Relaxed structures: Pm-3n Mo3Ge(100) on Fm-3m Cu(110)

3 cells of Mo3Ge(100) on 8 of Cu(110), with [011] along [001]; the film is strained by +2.4% and −3.5% in the plane and +0.4% along its normal. The learned potential PET-MAD placed the film on the substrate, for up to three pairs of terminations. DFT then relaxed up to 6 Å on each side of the interface, with the rest of the substrate held and the rest of the film rigid, and the same atoms of each slab alone.

The interface (80 Cu, 15 Ge and 45 Mo atoms), relaxed in r2SCAN+rVV10:
140
Lattice="0 7.1388 0 -10.0957 -3.5694 0 0 0 38.4" pbc="T T F"
Cu -8.83 -1.787 7.527
Cu -6.306 -1.787 7.527
Cu -8.83 1.783 7.527
Cu -6.306 1.783 7.527
Cu -3.782 1.783 7.527
Cu -1.258 1.783 7.527
Cu -3.782 5.352 7.527
Cu -1.258 5.352 7.527
Cu -10.092 -0.002 8.662
Cu -7.568 -0.002 8.662
Cu -5.044 -0.002 8.662
Cu -2.52 -0.002 8.662
Cu -10.092 3.568 8.662
Cu -7.568 3.568 8.662
Cu -5.044 3.568 8.662
Cu -2.52 3.568 8.662
Cu -8.829 -1.784 9.96
Cu -6.305 -1.785 9.96
Cu -8.829 1.785 9.96
Cu -6.305 1.785 9.96
Cu -3.781 1.785 9.96
Cu -1.257 1.785 9.96
Cu -3.781 5.354 9.96
Cu -1.257 5.354 9.96
Cu -10.094 -3.569 11.195
Cu -10.094 0 11.195
Cu -7.57 0 11.195
Cu -5.046 0 11.195
Cu -2.523 0 11.195
Cu -7.57 3.569 11.195
Cu -5.046 3.569 11.195
Cu -2.523 3.569 11.195
Cu -8.834 -1.785 12.433
Cu -6.31 -1.785 12.433
Cu -8.834 1.785 12.433
Cu -6.31 1.785 12.433
Cu -3.786 1.785 12.433
Cu -1.262 1.785 12.433
Cu -3.786 5.354 12.433
Cu -1.262 5.354 12.433
Cu -7.57 -0.002 13.687
Cu -5.045 -0.008 13.717
Cu -2.52 0.007 13.706
Cu -10.087 3.564 13.686
Cu -7.566 3.567 13.692
Cu -5.047 3.576 13.688
Cu -2.521 3.561 13.693
Cu -0.001 3.569 13.711
Cu -8.831 -1.782 14.937
Cu -6.312 -1.763 14.947
Cu -8.822 1.761 14.937
Cu -6.296 1.772 14.94
Cu -3.801 1.77 14.936
Cu -1.238 1.776 14.944
Cu -1.262 5.349 14.934
Cu -3.767 5.37 14.94
Cu -7.558 -0.007 16.205
Cu -10.079 3.522 16.175
Cu -2.5 3.51 16.179
Cu -7.568 3.567 16.17
Cu -5.05 3.633 16.162
Cu -10.063 -0.002 16.28
Cu -5.056 -0.042 16.325
Cu -2.517 0.055 16.251
Cu -8.823 -1.826 17.442
Cu -1.13 1.715 17.43
Cu -8.781 1.826 17.428
Cu -6.297 1.835 17.423
Cu -3.907 1.87 17.38
Cu -1.3 5.298 17.393
Cu -3.653 5.363 17.407
Cu -6.36 -1.871 17.477
Cu -7.506 0.006 18.674
Cu -2.322 3.212 18.69
Cu -7.602 3.497 18.724
Cu -4.806 3.738 18.698
Cu -0.246 6.983 18.704
Cu -2.776 0.562 18.865
Cu -5.014 -0.703 19.021
Cu -10.008 0.597 18.995
Mo -5.814 1.699 19.946
Mo -2.376 5.399 19.916
Mo -9.119 -1.752 19.973
Mo -6.638 -0.915 21.148
Ge -4.054 0.021 21.106
Mo -8.282 0.887 21.14
Mo -1.501 0.902 21.111
Mo -3.312 2.645 21.07
Ge -0.784 3.521 21.109
Ge -7.444 3.561 21.107
Mo -9.988 2.611 21.164
Mo -4.913 4.51 21.178
Mo -2.409 5.342 22.341
Mo -9.133 -1.805 22.373
Mo -5.771 1.783 22.358
Mo -4.928 -0.89 23.587
Ge -7.451 -0.009 23.591
Ge -0.727 -0.018 23.586
Mo -9.976 0.869 23.58
Mo -3.246 0.881 23.579
Mo -8.291 2.673 23.586
Mo -1.561 2.668 23.587
Ge -4.078 3.555 23.582
Mo -6.608 4.441 23.595
Mo -9.135 -1.798 24.846
Mo -5.765 1.775 24.84
Mo -2.404 5.342 24.834
Mo -6.612 -0.905 26.054
Ge -4.086 -0.012 26.054
Mo -8.291 0.882 26.054
Mo -1.561 0.882 26.054
Mo -9.977 2.664 26.054
Mo -3.246 2.664 26.054
Ge -7.451 3.558 26.054
Ge -0.721 3.557 26.054
Mo -4.926 4.451 26.054
Mo -9.133 -1.796 27.336
Mo -5.768 1.774 27.336
Mo -2.403 5.343 27.336
Ge -7.45 -0.01 28.421
Ge -0.72 -0.01 28.421
Ge -4.085 3.559 28.421
Mo -4.927 -0.9 28.479
Mo -9.976 0.874 28.478
Mo -3.246 0.874 28.478
Mo -8.292 2.669 28.479
Mo -1.562 2.669 28.479
Mo -6.611 4.444 28.478
Mo -9.134 -1.794 29.906
Mo -5.769 1.775 29.906
Mo -2.403 5.344 29.906
Mo -6.596 -0.906 30.71
Mo -8.3 0.878 30.714
Mo -1.57 0.878 30.714
Mo -9.961 2.663 30.71
Mo -3.231 2.663 30.71
Mo -4.935 4.448 30.714
Ge -4.086 -0.008 30.924
Ge -7.451 3.561 30.924
Ge -0.721 3.561 30.924

The strained slab of Pm-3n Mo3Ge(100) alone (15 Ge and 45 Mo atoms), relaxed in r2SCAN+rVV10:
60
Lattice="0 7.1388 0 -10.0957 -3.5694 0 0 0 24" pbc="T T F"
Mo -9.095 -1.796 6.567
Mo -5.745 1.76 6.57
Mo -2.398 5.313 6.569
Ge -4.068 -0.03 7.424
Ge -7.436 3.538 7.425
Ge -0.703 3.536 7.419
Mo -6.615 -0.945 7.681
Mo -8.253 0.889 7.681
Mo -1.526 0.886 7.682
Mo -9.978 2.623 7.683
Mo -3.246 2.625 7.682
Mo -4.891 4.454 7.681
Mo -9.116 -1.814 8.878
Mo -5.751 1.756 8.881
Mo -2.386 5.325 8.879
Mo -4.905 -0.909 10.064
Ge -7.435 -0.03 10.102
Ge -0.703 -0.029 10.101
Mo -9.963 0.851 10.063
Mo -3.232 0.851 10.063
Mo -8.27 2.66 10.06
Mo -1.539 2.66 10.061
Ge -4.068 3.54 10.102
Mo -6.598 4.419 10.062
Mo -9.117 -1.815 11.367
Mo -5.751 1.755 11.368
Mo -2.385 5.325 11.367
Mo -6.594 -0.923 12.557
Ge -4.068 -0.03 12.557
Mo -8.273 0.864 12.557
Mo -1.543 0.864 12.557
Mo -9.959 2.646 12.557
Mo -3.228 2.646 12.557
Ge -7.433 3.54 12.557
Ge -0.703 3.54 12.557
Mo -4.908 4.434 12.557
Mo -9.115 -1.814 13.839
Mo -5.75 1.756 13.839
Mo -2.385 5.325 13.839
Ge -7.432 -0.028 14.924
Ge -0.702 -0.028 14.924
Ge -4.067 3.541 14.924
Mo -4.909 -0.918 14.982
Mo -9.958 0.857 14.981
Mo -3.228 0.857 14.981
Mo -8.274 2.651 14.982
Mo -1.544 2.651 14.982
Mo -6.593 4.426 14.981
Mo -9.116 -1.812 16.409
Mo -5.75 1.757 16.409
Mo -2.385 5.327 16.409
Mo -6.578 -0.924 17.213
Mo -8.282 0.86 17.218
Mo -1.552 0.86 17.218
Mo -9.943 2.646 17.213
Mo -3.213 2.646 17.213
Mo -4.917 4.43 17.218
Ge -4.068 -0.026 17.428
Ge -7.433 3.543 17.428
Ge -0.703 3.543 17.428

The interface (80 Cu, 15 Ge and 45 Mo atoms), relaxed in r2SCAN+rVV10:
140
Lattice="0 7.1388 0 -10.0957 -3.5694 0 0 0 38.4" pbc="T T F"
Cu -8.83 -1.787 7.264
Cu -6.306 -1.787 7.264
Cu -8.83 1.783 7.264
Cu -6.306 1.783 7.264
Cu -3.782 1.783 7.264
Cu -1.258 1.783 7.264
Cu -3.782 5.352 7.264
Cu -1.258 5.352 7.264
Cu -10.092 -0.002 8.399
Cu -7.568 -0.002 8.399
Cu -5.044 -0.002 8.399
Cu -2.52 -0.002 8.399
Cu -10.092 3.568 8.399
Cu -7.568 3.568 8.399
Cu -5.044 3.568 8.399
Cu -2.52 3.568 8.399
Cu -8.829 -1.784 9.696
Cu -6.305 -1.785 9.696
Cu -8.829 1.785 9.696
Cu -6.305 1.785 9.696
Cu -3.781 1.785 9.696
Cu -1.257 1.785 9.696
Cu -3.781 5.354 9.696
Cu -1.257 5.354 9.696
Cu -10.094 -3.569 10.931
Cu -10.094 0 10.931
Cu -7.57 0 10.931
Cu -5.046 0 10.931
Cu -2.523 0 10.931
Cu -7.57 3.569 10.931
Cu -5.046 3.569 10.931
Cu -2.523 3.569 10.931
Cu -8.834 -1.785 12.169
Cu -6.31 -1.785 12.169
Cu -8.834 1.785 12.169
Cu -6.31 1.785 12.169
Cu -3.786 1.785 12.169
Cu -1.262 1.785 12.169
Cu -3.786 5.354 12.169
Cu -1.262 5.354 12.169
Cu -7.581 0.002 13.45
Cu -5.052 -0.001 13.428
Cu -2.527 -0.001 13.411
Cu -7.576 3.564 13.417
Cu -5.055 3.563 13.429
Cu -2.522 3.56 13.445
Cu -0.002 3.566 13.404
Cu -0.002 7.135 13.456
Cu -8.841 -1.788 14.661
Cu -6.313 -1.777 14.691
Cu -8.845 1.791 14.733
Cu -6.332 1.775 14.677
Cu -3.783 1.783 14.669
Cu -1.265 1.762 14.725
Cu -3.802 5.33 14.682
Cu -1.27 5.347 14.652
Cu -0.01 3.561 15.849
Cu -5.053 0.027 15.921
Cu -2.533 -0.039 15.874
Cu -5.074 3.524 15.929
Cu -7.593 3.59 15.89
Cu -7.599 0.025 16.006
Cu -2.519 3.527 15.989
Cu -0.011 7.124 16.035
Cu -8.888 -1.763 17.136
Cu -1.239 5.307 17.118
Cu -6.274 -1.705 17.198
Cu -6.38 1.811 17.205
Cu -3.752 1.752 17.184
Cu -3.858 5.254 17.177
Cu -1.317 1.681 17.363
Cu -8.829 1.846 17.404
Cu -0.045 3.542 18.208
Cu -2.579 -0.253 18.253
Cu -7.544 3.782 18.268
Cu -5.104 0.111 18.379
Cu -5.005 3.454 18.413
Cu -7.58 -0.035 18.585
Cu -2.566 3.577 18.556
Cu -0.032 -0.003 18.732
Ge -8.516 -1.899 20.203
Ge -1.71 5.273 20.218
Ge -5.127 1.694 20.281
Mo -4.225 -1.099 20.388
Mo -9.34 0.779 20.44
Mo -2.608 0.808 20.424
Mo -7.676 2.516 20.357
Mo -0.908 2.528 20.385
Mo -6.047 4.4 20.47
Mo -6.807 -0.114 21.323
Mo -3.421 3.458 21.306
Mo -0.066 7.02 21.413
Mo -4.288 0.773 22.739
Mo -5.947 2.573 22.747
Mo -7.66 4.356 22.739
Mo -2.579 6.126 22.739
Mo -9.316 -1.004 22.752
Ge -8.463 1.675 22.782
Ge -1.757 1.681 22.78
Mo -0.92 4.346 22.752
Ge -5.107 5.248 22.779
Mo -6.797 -0.118 23.893
Mo -3.44 3.452 23.89
Mo -0.073 7.021 23.919
Ge -8.484 -1.901 25.198
Mo -4.279 -1.008 25.198
Mo -9.325 0.775 25.197
Mo -2.594 0.775 25.197
Ge -5.119 1.668 25.198
Mo -7.644 2.562 25.198
Mo -0.914 2.562 25.198
Mo -5.96 4.344 25.197
Ge -1.753 5.238 25.198
Mo -6.802 -0.117 26.409
Mo -3.437 3.453 26.409
Mo -0.071 7.022 26.409
Ge -8.479 1.673 27.62
Ge -1.749 1.673 27.62
Ge -5.114 5.242 27.62
Mo -9.309 -1.025 27.689
Mo -4.288 0.796 27.688
Mo -5.943 2.544 27.689
Mo -7.653 4.365 27.688
Mo -0.923 4.365 27.688
Mo -2.578 6.114 27.689
Mo -6.799 -0.114 28.888
Mo -3.434 3.456 28.888
Mo -0.069 7.025 28.888
Mo -4.299 -0.974 30.015
Mo -9.313 0.754 30.008
Mo -2.582 0.754 30.008
Mo -7.664 2.596 30.015
Mo -0.934 2.596 30.015
Mo -5.947 4.324 30.008
Ge -8.485 -1.886 30.47
Ge -5.12 1.683 30.47
Ge -1.755 5.253 30.47
Mo -6.763 -0.141 31.203
Mo -3.398 3.428 31.203
Mo -0.033 6.998 31.203

The strained slab of Pm-3n Mo3Ge(100) alone (15 Ge and 45 Mo atoms), relaxed in r2SCAN+rVV10:
60
Lattice="0 7.1388 0 -10.0957 -3.5694 0 0 0 24" pbc="T T F"
Ge -8.497 -1.939 6.433
Ge -5.132 1.63 6.433
Ge -1.767 5.199 6.433
Mo -4.292 -1.025 6.716
Mo -9.335 0.719 6.715
Mo -2.604 0.719 6.715
Mo -7.657 2.545 6.716
Mo -0.927 2.544 6.716
Mo -5.97 4.288 6.715
Mo -6.814 -0.155 7.542
Mo -3.449 3.415 7.542
Mo -0.084 6.984 7.542
Mo -9.332 -1.062 8.977
Mo -4.297 0.754 8.976
Ge -8.497 1.631 9.026
Ge -1.766 1.63 9.026
Mo -5.967 2.507 8.977
Mo -7.662 4.324 8.976
Mo -0.931 4.324 8.976
Ge -5.132 5.2 9.026
Mo -2.602 6.076 8.977
Mo -6.814 -0.155 10.132
Mo -3.449 3.415 10.132
Mo -0.083 6.984 10.132
Ge -8.497 -1.939 11.435
Mo -4.292 -1.046 11.435
Mo -9.338 0.737 11.435
Mo -2.607 0.737 11.435
Ge -5.131 1.63 11.435
Mo -7.657 2.524 11.435
Mo -0.926 2.524 11.435
Mo -5.972 4.306 11.435
Ge -1.766 5.2 11.435
Mo -6.815 -0.155 12.646
Mo -3.449 3.415 12.646
Mo -0.084 6.984 12.646
Mo -9.321 -1.063 13.926
Mo -4.301 0.758 13.926
Ge -8.492 1.635 13.857
Ge -1.761 1.635 13.857
Mo -5.956 2.506 13.926
Mo -7.666 4.327 13.926
Mo -0.936 4.327 13.926
Ge -5.127 5.204 13.857
Mo -2.591 6.076 13.926
Mo -6.812 -0.152 15.126
Mo -3.446 3.418 15.126
Mo -0.081 6.987 15.126
Mo -9.325 0.716 16.246
Mo -2.595 0.716 16.246
Mo -5.96 4.286 16.246
Mo -4.311 -1.012 16.253
Mo -7.677 2.558 16.253
Mo -0.946 2.558 16.253
Ge -8.498 -1.924 16.707
Ge -5.133 1.645 16.707
Ge -1.767 5.215 16.707
Mo -6.776 -0.179 17.44
Mo -3.41 3.39 17.44
Mo -0.045 6.96 17.44
